Relaxed point defects in MgCd2O3 (C2/m)

Each is one defect in a periodic cell, named by the atoms that it adds and removes. Nearby atoms may have rearranged, and its site needn't be the most stable one. Unless it was free, the lattice is the bulk crystal's, which may come from another functional.

One interstitial O atom (Cd24Mg12O37, charge -2), loosely relaxed in r2SCAN:
73
Lattice="0 -9.6447 0 -8.3577 -4.8223 0.0101 3.732 0 -10.5804" pbc="T T T"
Cd 0.951 -9.647 -10.566
Cd -1.854 -4.822 -10.449
O -0.747 -6.756 -9.561
O -4.169 -4.824 -9.641
O -0.747 -2.893 -9.566
O -3.682 -11.312 -9.436
O -3.685 -7.983 -9.425
O 1.918 -7.913 -9.415
O 1.922 -1.741 -9.416
O -1.048 -9.643 -9.343
O 1.706 -4.823 -9.337
O -1.989 -4.818 -8.327
Cd 0.009 -11.258 -7.966
Cd 0.011 -8.037 -7.959
Cd 2.745 -6.406 -7.958
Cd -5.52 -4.825 -7.971
Cd 2.747 -3.244 -7.953
Cd -2.876 -12.706 -7.927
Cd -2.779 -9.645 -7.946
Cd -2.87 -6.58 -7.928
Cd -0.007 -4.826 -7.778
O -4.7 -12.729 -6.458
O -4.539 -9.649 -6.543
O 1.09 -9.65 -6.548
O -4.694 -6.558 -6.464
O -1.903 -11.326 -6.447
O -1.908 -7.966 -6.441
O 0.915 -6.568 -6.448
O 0.907 -3.079 -6.448
O -1.48 -4.83 -5.875
Cd -3.592 -4.824 -5.367
Mg -6.451 -12.863 -5.289
Mg -3.711 -11.254 -5.266
Cd -0.891 -9.649 -5.293
Mg -3.715 -8.039 -5.266
Mg -6.449 -6.432 -5.29
Cd 1.85 -4.825 -5.266
Mg -0.885 -6.532 -5.227
Mg -0.888 -3.125 -5.227
O -2.927 -9.645 -4.158
O -5.486 -11.367 -4.106
O 0.111 -7.968 -4.106
O -5.492 -7.933 -4.105
O -5.635 -4.823 -4.109
O 0.115 -1.69 -4.113
O -2.732 -6.59 -4.049
O -2.739 -3.064 -4.043
O 0.092 -4.821 -3.794
Cd -1.866 -11.21 -2.668
Cd -4.644 -9.646 -2.675
Cd -1.866 -8.084 -2.663
Cd -1.855 -4.824 -2.7
Cd -7.382 -11.269 -2.585
Cd -7.381 -8.022 -2.581
Cd -4.627 -6.397 -2.637
Cd -7.379 -4.825 -2.628
Cd -4.627 -3.251 -2.63
O -0.887 -9.648 -1.388
O -3.754 -11.28 -1.292
O -3.758 -8.003 -1.286
O -6.552 -12.774 -1.196
O -6.342 -9.647 -1.159
O -6.547 -6.514 -1.201
O -1.014 -6.534 -1.198
O -3.592 -4.827 -1.234
O -1.017 -3.106 -1.191
Mg -5.544 -11.232 -0.023
Mg -5.546 -8.059 -0.021
Mg -0.053 -8.019 -0.04
Mg -2.806 -6.463 -0.016
Cd -0.048 -4.823 -0.046
Mg -2.807 -3.187 -0.017
Mg -0.05 -1.629 -0.038

One interstitial O atom (Cd24Mg12O37, charge -1, atomic moments summing to 0.9 μB), loosely relaxed in r2SCAN:
73
Lattice="0 -9.6447 0 -8.3577 -4.8223 0.0101 3.732 0 -10.5804" pbc="T T T"
Cd -1.84 -4.826 -10.502
O -3.956 -4.821 -9.555
O -3.698 -11.292 -9.493
O -3.701 -8.003 -9.486
O -0.83 -6.6 -9.475
O -0.836 -3.057 -9.47
O 1.914 -7.947 -9.413
O 1.69 -4.821 -9.363
O 1.921 -1.708 -9.416
O -1.034 -9.644 -9.348
Cd -2.885 -12.708 -8.103
Cd -2.885 -6.583 -8.101
Cd 0.021 -11.224 -7.986
Cd -2.818 -9.648 -7.976
Cd 0.023 -8.071 -7.982
Cd 2.74 -6.396 -7.968
Cd 2.74 -3.252 -7.962
Cd -5.498 -4.823 -7.947
Cd -0.059 -4.825 -7.883
O -2.153 -4.826 -7.309
O -4.706 -12.739 -6.5
O -1.922 -11.309 -6.516
O -4.568 -9.648 -6.545
O 1.081 -9.649 -6.541
O -1.927 -7.978 -6.51
O 0.885 -6.583 -6.504
O -4.7 -6.548 -6.505
O 0.88 -3.062 -6.5
O -1.119 -4.825 -5.471
Cd -3.527 -4.824 -5.416
Mg -6.435 -12.875 -5.31
Mg -3.747 -11.252 -5.312
Cd -0.917 -9.648 -5.319
Mg -3.75 -8.041 -5.311
Mg -0.891 -6.704 -5.297
Mg -6.431 -6.419 -5.31
Cd 1.751 -4.824 -5.271
Mg -0.896 -2.946 -5.299
O -5.499 -11.366 -4.135
O -2.926 -9.644 -4.136
O 0.1 -7.999 -4.113
O -5.502 -7.935 -4.132
O -2.737 -6.609 -4.11
O -5.615 -4.822 -4.117
O -2.743 -3.043 -4.103
O 0.105 -1.658 -4.12
O 0.192 -4.823 -3.615
Cd -1.838 -4.824 -2.766
Cd -1.878 -11.208 -2.664
Cd -4.676 -9.646 -2.701
Cd -1.878 -8.083 -2.661
Cd -4.607 -6.394 -2.688
Cd -7.376 -4.825 -2.661
Cd -4.608 -3.255 -2.681
Cd -7.355 -11.322 -2.571
Cd -7.352 -7.971 -2.569
O -0.846 -9.647 -1.322
O -3.578 -4.827 -1.263
O -6.539 -12.798 -1.185
O -3.779 -11.328 -1.239
O -6.3 -9.649 -1.151
O -3.783 -7.958 -1.237
O -1.033 -6.565 -1.204
O -6.534 -6.492 -1.191
O -1.037 -3.075 -1.198
Mg -0.056 -8.044 -0.059
Cd -0.058 -4.823 -0.128
Mg -0.053 -1.601 -0.059
Mg -5.544 -11.244 -0.045
Cd -2.794 -9.646 -0.025
Mg -5.547 -8.05 -0.047
Mg -2.806 -6.447 -0.04
Mg -2.809 -3.201 -0.039

One interstitial Mg atom (Cd24Mg13O36, charge +2), loosely relaxed in r2SCAN:
73
Lattice="0 -9.6447 0 -8.3577 -4.8223 0.0101 3.732 0 -10.5804" pbc="T T T"
Cd 0.958 -9.648 -10.569
Mg 3.708 -7.978 -10.577
Cd 3.705 -4.822 -10.567
Mg 3.714 -1.666 -10.577
Mg -0.186 -4.824 -9.723
O -0.855 -6.567 -9.469
O -0.869 -3.086 -9.465
O -3.661 -11.344 -9.376
O -1.024 -9.645 -9.36
O -3.664 -7.953 -9.372
O 1.95 -7.958 -9.394
O 1.955 -1.696 -9.399
O -3.811 -4.821 -9.349
O 1.651 -4.816 -9.199
Cd -2.74 -6.397 -7.958
Cd -2.74 -3.249 -7.952
Cd -5.516 -11.269 -7.911
Cd 0.012 -11.238 -7.937
Cd -2.776 -9.645 -7.929
Cd 0.012 -8.058 -7.933
Cd -5.516 -8.019 -7.905
Cd -5.546 -4.824 -7.904
Cd 0.271 -4.821 -7.317
O -4.668 -12.779 -6.467
O -1.912 -11.37 -6.488
O -4.537 -9.646 -6.507
O 1.072 -9.647 -6.495
O -1.916 -7.912 -6.483
O -4.662 -6.505 -6.472
O -1.723 -4.824 -6.517
O 0.925 -6.642 -6.398
O 0.912 -3.004 -6.393
Cd -0.931 -9.645 -5.354
Mg -6.46 -12.873 -5.271
Mg -3.694 -11.281 -5.296
Mg -3.698 -8.009 -5.296
Mg -6.461 -6.421 -5.273
Cd -3.691 -4.824 -5.287
Mg -0.948 -6.497 -5.231
Mg -0.951 -3.147 -5.232
Cd -6.369 -9.645 -5.144
O -5.474 -11.389 -4.09
O -2.9 -9.643 -4.106
O -5.479 -7.907 -4.085
O 0.036 -7.946 -4.087
O -2.713 -6.51 -4.061
O -0.107 -4.822 -4.126
O -2.716 -3.144 -4.059
O 0.042 -1.703 -4.091
O -5.676 -4.823 -4.017
Cd 0.832 -9.647 -2.787
Cd -1.847 -11.193 -2.689
Cd -1.847 -8.097 -2.683
Cd 0.909 -6.374 -2.684
Cd 0.91 -3.268 -2.679
Cd -4.632 -9.645 -2.639
Cd -4.634 -6.423 -2.642
Cd -1.874 -4.823 -2.632
Cd -4.635 -3.225 -2.64
O -6.603 -12.62 -1.208
O -3.753 -11.303 -1.242
O -6.396 -9.645 -1.213
O -0.749 -9.647 -1.2
O -3.756 -7.987 -1.237
O -6.591 -6.66 -1.212
O -1.011 -6.512 -1.206
O -1.014 -3.125 -1.204
O -3.642 -4.824 -1.071
Cd -6.016 -4.818 -0.35
Mg -2.69 -6.72 -0.128
Mg -2.694 -2.93 -0.127
Mg -5.596 -11.226 -0.006
Mg -5.596 -8.064 -0.006

One interstitial Cd atom (Cd25Mg12O36, charge +2), loosely relaxed in r2SCAN:
73
Lattice="0 -9.6447 0 -8.3577 -4.8223 0.0101 3.732 0 -10.5804" pbc="T T T"
Cd 0.992 -9.647 -10.56
Mg 3.71 -7.915 -10.57
Cd 3.701 -4.821 -10.575
Mg 3.718 -1.725 -10.569
Cd -0.863 -4.832 -9.547
O -1.014 -9.649 -9.356
O 2.009 -7.97 -9.381
O -0.791 -6.842 -9.439
O -3.658 -4.825 -9.366
O -0.822 -2.823 -9.431
O 2.009 -1.686 -9.383
O -3.678 -11.308 -9.343
O -3.677 -7.983 -9.34
O 1.592 -4.815 -9.323
Cd -2.762 -12.85 -7.925
Cd -5.507 -11.256 -7.912
Cd 0.068 -11.182 -7.882
Cd -2.76 -9.646 -7.927
Cd 0.072 -8.114 -7.873
Cd -5.505 -8.036 -7.908
Cd -2.764 -6.441 -7.926
Cd -5.489 -4.824 -7.934
Cd 0.423 -4.82 -7.359
O -1.646 -4.826 -6.57
O -4.653 -12.789 -6.466
O -1.914 -11.367 -6.473
O -4.538 -9.646 -6.496
O 1.107 -9.646 -6.463
O -1.918 -7.917 -6.468
O -4.651 -6.497 -6.471
O 0.961 -6.639 -6.388
O 0.943 -2.999 -6.38
Cd -0.962 -9.645 -5.375
Mg -6.421 -12.863 -5.277
Mg -3.677 -11.284 -5.277
Mg -3.683 -8.007 -5.277
Mg -0.937 -6.463 -5.263
Mg -6.421 -6.429 -5.277
Cd -3.669 -4.824 -5.286
Mg -0.937 -3.177 -5.261
Cd -6.359 -9.646 -5.11
O -5.45 -11.396 -4.086
O -2.879 -9.644 -4.085
O -5.457 -7.901 -4.083
O 0.014 -7.893 -4.125
O -2.7 -6.501 -4.087
O -0.103 -4.819 -4.12
O -2.702 -3.152 -4.082
O 0.024 -1.751 -4.127
O -5.698 -4.822 -4.007
Cd 0.693 -9.642 -3.007
Cd -1.859 -11.227 -2.652
Cd 0.9 -6.361 -2.692
Cd 0.903 -3.276 -2.684
Cd -4.611 -9.646 -2.614
Cd -1.859 -8.061 -2.649
Cd -4.606 -6.443 -2.638
Cd -1.886 -4.822 -2.62
Cd -4.604 -3.207 -2.636
O -6.604 -12.482 -1.151
O -3.7 -11.305 -1.23
O -6.383 -9.643 -1.221
O -0.642 -9.649 -1.205
O -3.699 -7.989 -1.231
O -6.579 -6.794 -1.153
O -1.036 -6.492 -1.192
O -3.745 -4.825 -1.159
O -1.037 -3.143 -1.188
Cd -6.285 -4.814 -0.793
Mg -5.58 -11.159 0.004
Mg -5.576 -8.133 0.004
Mg -2.731 -6.589 -0.022
Mg -2.739 -3.067 -0.02

O in place of one Mg atom (Cd24Mg11O37, charge -2), loosely relaxed in r2SCAN:
72
Lattice="0 -9.6447 0 -8.3577 -4.8223 0.0101 3.732 0 -10.5804" pbc="T T T"
Mg -1.835 -11.254 -10.56
Cd -4.623 -9.737 -10.561
Mg -1.828 -8.016 -10.552
Mg 0.933 -6.423 -10.555
Mg 0.945 -3.186 -10.553
Cd 0.983 -9.585 -10.533
Cd -1.971 -4.755 -10.535
Mg -4.563 -6.546 -10.44
O -0.996 -9.618 -9.368
O -3.618 -8.009 -9.37
O -0.897 -6.489 -9.401
O 1.736 -4.805 -9.377
O -0.844 -3.09 -9.375
O -3.504 -11.202 -9.264
O 1.924 -1.757 -9.312
O 1.686 -7.868 -9.219
O -3.672 -5.01 -9.044
Cd -2.783 -12.869 -7.959
Cd -5.508 -11.246 -8.017
Cd 2.771 -9.569 -8.025
Cd 0.005 -4.832 -7.953
Cd 0.023 -11.213 -7.918
Cd -2.721 -9.634 -7.883
Cd -5.553 -8.088 -7.901
Cd -0.039 -8.027 -7.865
Cd -2.729 -6.496 -7.835
O -4.704 -12.722 -6.476
O -1.878 -11.352 -6.459
O 1.078 -9.652 -6.489
O -4.523 -9.644 -6.497
O 0.887 -6.479 -6.467
O 0.887 -3.131 -6.479
O -1.883 -7.956 -6.408
O -4.708 -6.584 -6.432
O -1.666 -4.813 -6.446
Cd -3.718 -4.824 -5.384
Mg -6.482 -12.804 -5.302
Mg -3.711 -11.239 -5.32
Mg -3.731 -8.037 -5.261
Mg -6.476 -6.449 -5.296
Mg -0.872 -6.403 -5.257
Mg -0.885 -3.21 -5.315
Cd -0.884 -9.654 -5.191
Cd -6.487 -9.645 -5.249
O -2.743 -6.493 -4.153
O -2.733 -3.14 -4.152
O -5.467 -11.339 -4.111
O -2.936 -9.638 -4.116
O 0.113 -7.882 -4.134
O -5.645 -4.826 -4.124
O 0.109 -1.76 -4.139
O -5.498 -7.936 -4.043
O -0.094 -4.81 -4.033
Cd -1.929 -7.904 -2.671
Cd -1.895 -4.754 -2.659
Cd -4.584 -3.192 -2.667
Cd -1.902 -1.707 -2.707
Cd -4.624 -9.654 -2.623
Cd -7.436 -8.05 -2.601
Cd -4.65 -6.371 -2.615
Cd -7.264 -4.757 -2.642
Cd 0.865 -6.452 -2.536
O -0.908 -9.627 -1.926
O -6.325 -12.713 -1.311
O -1.133 -6.33 -1.304
O -3.693 -11.287 -1.164
O -6.362 -9.635 -1.204
O -3.79 -7.912 -1.18
O -6.567 -6.519 -1.174
O -3.657 -4.781 -1.211
O -0.978 -3.084 -1.138
O -0.568 -9.576 -0.477

O in place of one Mg atom (Cd24Mg11O37, charge -4), loosely relaxed in r2SCAN:
72
Lattice="0 -9.6447 0 -8.3577 -4.8223 0.0101 3.732 0 -10.5804" pbc="T T T"
Mg -1.743 -11.217 -10.558
Cd -4.602 -9.808 -10.565
Mg -1.746 -8.065 -10.565
Mg -4.58 -6.77 -10.554
Mg 0.891 -3.214 -10.574
Cd -2.286 -4.728 -10.393
O -3.613 -8.025 -9.356
O -0.917 -6.478 -9.409
O 1.723 -4.82 -9.401
O -0.826 -3.087 -9.374
O 1.949 -1.78 -9.388
O -0.962 -9.612 -9.343
O 1.703 -7.872 -9.304
O -3.47 -11.182 -9.247
O -3.454 -4.812 -8.448
Cd 2.804 -9.577 -8.153
Cd -5.509 -11.278 -8.044
Cd 0.094 -11.154 -7.972
Cd -0.04 -4.827 -7.98
Cd -2.691 -9.614 -7.854
Cd 0.008 -8.066 -7.902
Cd 2.77 -3.263 -7.94
Cd -2.641 -12.682 -7.811
Cd -2.68 -6.585 -7.806
O -4.595 -9.647 -6.609
O 1.1 -9.641 -6.513
O 0.888 -6.473 -6.527
O 0.875 -3.115 -6.524
O -4.773 -12.657 -6.401
O -1.848 -11.274 -6.372
O -1.867 -7.978 -6.377
O -4.772 -6.602 -6.425
O -1.571 -4.802 -6.341
Cd -3.767 -4.804 -5.51
Mg -3.796 -11.213 -5.305
Mg -3.816 -8.017 -5.284
Mg 1.835 -8.001 -5.282
Mg -0.855 -6.379 -5.289
Cd 1.86 -4.821 -5.286
Mg -0.857 -3.21 -5.311
Mg 1.839 -1.594 -5.279
Cd -0.932 -9.637 -4.988
O -3.147 -9.615 -4.297
O 0.101 -7.794 -4.187
O -2.825 -6.417 -4.221
O -2.806 -3.168 -4.186
O 0.105 -1.836 -4.161
O -5.536 -11.321 -4.071
O -5.536 -7.93 -4.066
O -5.802 -4.812 -4.01
O -0.082 -4.813 -4.001
Cd -2.016 -7.771 -2.777
Cd -1.933 -4.779 -2.693
Cd -4.644 -3.235 -2.668
Cd -1.932 -1.838 -2.738
Cd -4.549 -9.657 -2.591
Cd -7.391 -8.099 -2.634
Cd -4.74 -6.34 -2.6
Cd 0.887 -6.463 -2.545
O -1.259 -9.602 -2.378
Cd -7.49 -14.39 -2.319
O -6.285 -12.639 -1.255
O -1.136 -6.335 -1.315
O -3.654 -11.29 -1.151
O -6.322 -9.663 -1.186
O -3.761 -7.908 -1.18
O -6.486 -6.689 -1.171
O -3.673 -4.786 -1.215
O -0.985 -3.194 -1.168
Cd -2.197 -9.525 -0.268
O 0.057 -0.077 -0.176
Mg -2.854 -6.4 -0.004

O in place of one Mg atom (Cd24Mg11O37, charge -1, atomic moments summing to 0.9 μB), loosely relaxed in r2SCAN:
72
Lattice="0 -9.6447 0 -8.3577 -4.8223 0.0101 3.732 0 -10.5804" pbc="T T T"
Mg -1.852 -11.262 -10.564
Cd -4.625 -9.734 -10.568
Mg -1.844 -8.01 -10.558
Mg 0.932 -6.425 -10.564
Mg 0.95 -3.185 -10.558
Cd 0.913 -9.59 -10.477
Cd -1.931 -4.762 -10.547
Mg -4.556 -6.574 -10.428
O -1.021 -9.628 -9.372
O -3.619 -8.016 -9.354
O -0.896 -6.501 -9.395
O 1.745 -4.816 -9.37
O -0.841 -3.084 -9.38
O -3.513 -11.202 -9.255
O 1.93 -1.737 -9.322
O 1.684 -7.903 -9.23
O -3.686 -5.016 -9.104
Cd -5.515 -11.249 -8.012
Cd 2.787 -9.588 -7.991
Cd 0.01 -4.828 -7.952
Cd -2.779 -3.231 -7.965
Cd 0.015 -11.226 -7.903
Cd -2.731 -9.635 -7.876
Cd -5.555 -8.095 -7.899
Cd -0.047 -8.026 -7.852
Cd -2.732 -6.487 -7.843
O -4.698 -12.723 -6.491
O -1.878 -11.354 -6.46
O 1.075 -9.653 -6.494
O -4.514 -9.644 -6.483
O -4.698 -6.573 -6.457
O 0.893 -6.492 -6.467
O -1.67 -4.815 -6.469
O 0.893 -3.125 -6.474
O -1.89 -7.96 -6.422
Cd -3.704 -4.819 -5.378
Mg -6.473 -12.808 -5.303
Mg -3.71 -11.243 -5.317
Mg -3.729 -8.028 -5.265
Mg -6.467 -6.448 -5.298
Mg -0.874 -6.4 -5.26
Mg -0.884 -3.21 -5.314
Cd -0.888 -9.654 -5.216
Cd -6.484 -9.646 -5.25
O -2.736 -6.491 -4.165
O -5.467 -11.339 -4.107
O -2.912 -9.638 -4.084
O 0.108 -7.905 -4.117
O -5.625 -4.823 -4.139
O -2.729 -3.137 -4.147
O 0.105 -1.732 -4.111
O -5.493 -7.926 -4.049
O -0.094 -4.806 -4.048
Cd -1.94 -7.887 -2.68
Cd -7.238 -4.77 -2.689
Cd -1.886 -4.753 -2.662
Cd -4.578 -3.189 -2.665
Cd -1.896 -1.691 -2.717
Cd -4.635 -9.644 -2.627
Cd -7.433 -8.057 -2.605
Cd -4.641 -6.369 -2.622
Cd 0.869 -6.441 -2.547
O -0.865 -9.599 -1.85
O -6.343 -12.73 -1.312
O -1.128 -6.338 -1.303
O -3.675 -11.264 -1.161
O -6.368 -9.637 -1.205
O -3.788 -7.918 -1.175
O -6.588 -6.503 -1.173
O -3.646 -4.778 -1.214
O -0.981 -3.066 -1.146
O -0.646 -9.573 -0.441

O in place of one Mg atom (Cd24Mg11O37, charge -3, atomic moments summing to 0.9 μB), loosely relaxed in r2SCAN:
72
Lattice="0 -9.6447 0 -8.3577 -4.8223 0.0101 3.732 0 -10.5804" pbc="T T T"
Mg -1.773 -11.228 -10.567
Cd -4.612 -9.771 -10.568
Mg -1.783 -8.034 -10.569
Mg -4.593 -6.683 -10.535
Cd -2.082 -4.742 -10.491
O -0.934 -9.61 -9.38
O -3.614 -8.003 -9.369
O -0.901 -6.483 -9.407
O 1.734 -4.809 -9.387
O -0.823 -3.088 -9.373
O 1.95 -1.755 -9.375
O -3.472 -11.175 -9.259
O 1.7 -7.864 -9.266
O -3.507 -4.885 -8.74
Cd 2.803 -9.563 -8.08
Cd -5.5 -11.258 -8.038
Cd 0.064 -11.18 -7.958
Cd -0.02 -4.832 -7.968
Cd -2.705 -12.771 -7.875
Cd -2.689 -9.614 -7.887
Cd -0.011 -8.047 -7.896
Cd 2.792 -3.258 -7.935
Cd -2.693 -6.539 -7.804
O -4.56 -9.648 -6.568
O 1.084 -9.651 -6.503
O 0.874 -6.49 -6.486
O 0.879 -3.124 -6.512
O -4.744 -12.701 -6.443
O -1.865 -11.32 -6.428
O -1.875 -7.98 -6.395
O -4.742 -6.59 -6.43
O -1.633 -4.821 -6.393
Cd -3.767 -4.826 -5.418
Mg -3.76 -11.223 -5.326
Mg -3.774 -8.039 -5.274
Mg 1.846 -8 -5.285
Mg -0.874 -6.395 -5.267
Cd 1.862 -4.826 -5.285
Mg -0.876 -3.222 -5.322
Mg 1.85 -1.611 -5.283
Cd -0.897 -9.656 -5.116
O -3.04 -9.64 -4.231
O -2.781 -6.473 -4.182
O -2.775 -3.168 -4.186
O 0.095 -1.801 -4.156
O -5.509 -11.329 -4.1
O -5.522 -7.943 -4.065
O 0.094 -7.859 -4.136
O -5.753 -4.821 -4.039
O -0.094 -4.815 -4.027
Cd -1.935 -1.764 -2.772
Cd -1.955 -7.872 -2.733
Cd -1.927 -4.774 -2.679
Cd -4.622 -3.217 -2.675
Cd -4.575 -9.652 -2.606
Cd -7.417 -8.075 -2.629
Cd -4.709 -6.356 -2.617
Cd 0.88 -6.436 -2.547
Cd -7.461 -14.367 -2.425
O -1.207 -9.656 -2.002
O -6.309 -12.664 -1.288
O -1.136 -6.327 -1.319
O -3.696 -11.302 -1.16
O -6.343 -9.636 -1.202
O -3.793 -7.891 -1.191
O -6.539 -6.591 -1.18
O -3.68 -4.784 -1.203
O -0.986 -3.149 -1.17
Cd -2.475 -9.558 -0.115
O -0.032 -9.565 -0.123
Mg -2.827 -6.41 -0.001
Mg -2.82 -3.2 0.004

O in place of one Mg atom (Cd24Mg11O37, charge +1, atomic moments summing to 0.9 μB), loosely relaxed in r2SCAN:
72
Lattice="0 -9.6447 0 -8.3577 -4.8223 0.0101 3.732 0 -10.5804" pbc="T T T"
Mg -1.834 -8.033 -10.559
Mg 0.958 -6.462 -10.55
Cd -1.852 -4.869 -10.516
O -3.6 -11.511 -9.634
O -3.64 -8.061 -9.37
O -0.863 -6.551 -9.373
O 1.74 -4.823 -9.372
O -0.891 -3.102 -9.389
O 1.927 -1.705 -9.415
O -1.057 -9.661 -9.347
O 1.758 -7.914 -9.244
O -3.707 -5.045 -9.193
Cd 2.8 -9.603 -7.993
Cd 0.039 -11.225 -7.94
Cd -2.737 -9.604 -7.867
Cd -0.014 -8.068 -7.876
Cd -2.763 -6.494 -7.869
Cd 2.727 -6.423 -7.925
Cd 0.005 -4.845 -7.928
Cd -2.767 -3.318 -7.915
Cd 2.794 -3.224 -7.95
O -1.924 -11.346 -6.552
O -4.533 -9.701 -6.562
O -4.683 -12.754 -6.494
O 1.078 -9.66 -6.476
O -1.709 -4.834 -6.47
O 0.876 -3.132 -6.514
O -1.903 -7.952 -6.422
O -4.711 -6.566 -6.444
O 0.865 -6.53 -6.424
Mg -3.709 -11.264 -5.326
Cd -0.909 -9.663 -5.259
Mg 1.856 -8.03 -5.278
Mg -0.919 -6.433 -5.26
Cd -3.725 -4.857 -5.319
Cd 1.867 -4.816 -5.293
Mg -0.903 -3.219 -5.317
Mg 1.866 -1.639 -5.313
Mg -3.712 -8.019 -5.237
O -2.715 -3.114 -4.154
O 0.084 -1.741 -4.153
O -5.518 -11.367 -4.07
O -2.921 -9.652 -4.12
O -5.516 -7.951 -4.075
O -2.725 -6.546 -4.082
O -0.11 -4.799 -4.076
O 0.079 -7.943 -4.032
O -5.684 -4.793 -4.014
Cd -1.877 -11.25 -2.701
Cd 0.889 -6.349 -2.662
Cd -1.92 -4.768 -2.705
Cd -4.574 -3.226 -2.713
Cd 0.91 -0.052 -2.658
Cd -4.619 -9.627 -2.646
Cd -1.812 -8.051 -2.574
Cd -4.63 -6.418 -2.63
Cd 0.924 -3.228 -2.645
O -0.868 -9.794 -1.368
O -1.129 -6.3 -1.321
O -3.792 -11.354 -1.215
O -6.382 -9.681 -1.217
O -3.775 -7.942 -1.169
O -6.565 -6.526 -1.175
O -3.696 -4.758 -1.229
O -1.01 -3.106 -1.205
O -6.677 -12.636 -0.956
O -7.758 -12.506 -0.007
Mg -5.386 -11.157 0.005
Cd -2.679 -9.585 -0.002
Cd -0.052 -4.794 -0.05
Mg -2.8 -3.193 -0.014
Mg -0.009 -1.595 -0.009

O in place of one Cd atom (Cd23Mg12O37, charge -2), loosely relaxed in r2SCAN:
72
Lattice="0 -9.6447 0 -8.3577 -4.8223 0.0101 3.732 0 -10.5804" pbc="T T T"
Cd 3.722 -4.824 -10.557
Mg -4.622 -12.872 -10.541
Mg -4.62 -6.421 -10.541
Cd 1.058 -9.647 -10.41
O 1.942 -7.782 -9.583
O 1.946 -1.867 -9.581
O -3.616 -11.359 -9.399
O -1.074 -9.643 -9.445
O -3.621 -7.94 -9.394
O -0.858 -6.517 -9.428
O -3.768 -4.823 -9.419
O -0.866 -3.137 -9.42
O 1.767 -4.822 -9.334
Cd -2.763 -9.647 -7.954
Cd 0.018 -7.991 -8.032
Cd 2.792 -6.55 -7.955
Cd 0.011 -4.824 -7.961
Cd 2.793 -3.101 -7.951
Cd 0.02 -1.659 -8.037
Cd -2.899 -6.358 -7.928
Cd -2.897 -3.29 -7.924
O 1.354 -9.646 -7.49
O -1.844 -11.348 -6.522
O -4.481 -9.648 -6.52
O -1.852 -7.937 -6.516
O 0.898 -6.547 -6.477
O -1.714 -4.825 -6.527
O 0.892 -3.097 -6.473
O -4.619 -12.634 -6.36
O -4.615 -6.656 -6.362
O 1.26 -9.648 -6.005
Cd -3.77 -4.824 -5.378
Mg -3.651 -11.234 -5.286
Cd -6.449 -9.646 -5.333
Cd -0.89 -9.646 -5.307
Mg -3.653 -8.057 -5.286
Mg -6.385 -6.546 -5.251
Mg -0.896 -6.447 -5.314
Mg -0.899 -3.199 -5.313
Mg -6.388 -12.752 -5.25
O -5.479 -11.308 -4.056
O -2.857 -9.644 -4.094
O 0.087 -7.927 -4.077
O -2.678 -6.54 -4.118
O -0.084 -4.822 -4.146
O -2.684 -3.112 -4.115
O 0.094 -1.725 -4.082
O -5.484 -7.991 -4.049
O -5.56 -4.821 -3.916
Cd -1.847 -4.823 -2.718
Cd -7.414 -11.205 -2.645
Cd -1.824 -11.233 -2.634
Cd -4.592 -9.646 -2.602
Cd -7.415 -8.087 -2.64
Cd -1.825 -8.059 -2.628
Cd -4.595 -6.429 -2.63
Cd -7.399 -4.824 -2.647
Cd -4.595 -3.217 -2.625
O -0.952 -6.462 -1.282
O -0.956 -3.175 -1.275
O -6.552 -12.733 -1.201
O -3.745 -11.332 -1.208
O -6.386 -9.648 -1.221
O -0.789 -9.648 -1.243
O -3.749 -7.954 -1.204
O -6.547 -6.552 -1.207
O -3.56 -4.823 -1.204
Mg -5.568 -11.258 -0.006
Mg -5.571 -8.033 -0.008
Mg -2.766 -6.405 -0.047
Cd -5.584 -4.823 -0.024
Mg -2.768 -3.241 -0.045

O in place of one Cd atom (Cd23Mg12O37, charge -4), loosely relaxed in r2SCAN:
72
Lattice="0 -9.6447 0 -8.3577 -4.8223 0.0101 3.732 0 -10.5804" pbc="T T T"
Mg -4.609 -12.838 -10.563
Mg -1.94 -11.196 -10.551
Cd -1.745 -4.817 -10.553
Mg 0.853 -3.028 -10.575
Mg -4.622 -6.432 -10.533
Cd 3.374 -4.688 -10.172
O 1.17 -4.819 -9.966
O -3.565 -7.848 -9.506
O 1.861 -1.633 -9.464
O -3.663 -11.377 -9.414
O 1.883 -7.981 -9.417
O -0.916 -6.613 -9.424
O -0.938 -3.01 -9.422
O -1.146 -9.638 -9.29
O -3.798 -4.784 -9.328
Cd 0.394 -4.673 -7.956
Cd -5.555 -11.471 -7.922
Cd 0.012 -11.237 -7.917
Cd -3.153 -9.497 -7.913
Cd -0.052 -8.051 -7.921
Cd -2.773 -6.417 -7.948
Cd -5.557 -5.071 -7.925
O 2.788 -4.566 -7.937
Cd -2.705 -3.228 -7.933
O -1.61 -4.821 -6.573
O 1.042 -9.611 -6.533
O -4.644 -12.802 -6.433
O -1.839 -11.428 -6.435
O -1.829 -7.837 -6.438
O 0.906 -6.551 -6.446
O -4.611 -6.458 -6.403
O 0.801 -3.018 -6.35
O -3.944 -9.652 -5.909
Cd -6.145 -9.512 -5.683
Mg -3.6 -11.397 -5.253
Cd -1.005 -9.641 -5.307
Mg 1.846 -8.017 -5.295
Mg -3.615 -7.865 -5.284
Mg -0.82 -6.377 -5.31
Cd -3.632 -4.821 -5.262
Mg -0.86 -3.22 -5.269
Mg 1.871 -1.611 -5.329
O -5.743 -4.796 -4.159
O -5.493 -11.329 -4.129
O -5.496 -7.916 -4.103
O 0.098 -7.924 -4.085
O -2.637 -6.51 -4.085
O -2.663 -3.133 -4.084
O -0.111 -4.805 -4.039
O 0.085 -1.67 -4.046
O -2.661 -9.629 -3.701
Cd -4.723 -12.82 -2.699
Cd -4.649 -9.635 -2.725
Cd -4.7 -6.428 -2.717
Cd -7.423 -14.446 -2.634
Cd -1.769 -8 -2.579
Cd 0.931 -6.339 -2.647
Cd -1.844 -4.814 -2.552
Cd 0.932 -3.262 -2.639
Cd -1.793 -1.604 -2.568
O -3.839 -4.81 -1.592
O -6.597 -12.736 -1.19
O -3.847 -11.322 -1.203
O -6.379 -9.629 -1.243
O -3.831 -7.946 -1.188
O -6.572 -6.483 -1.232
O -0.994 -6.505 -1.157
O -1.001 -3.089 -1.172
O -0.751 -9.621 -1.125
Cd -2.857 -9.637 -0.015
Mg -5.636 -8.043 -0.01
Mg -2.882 -6.575 -0.022
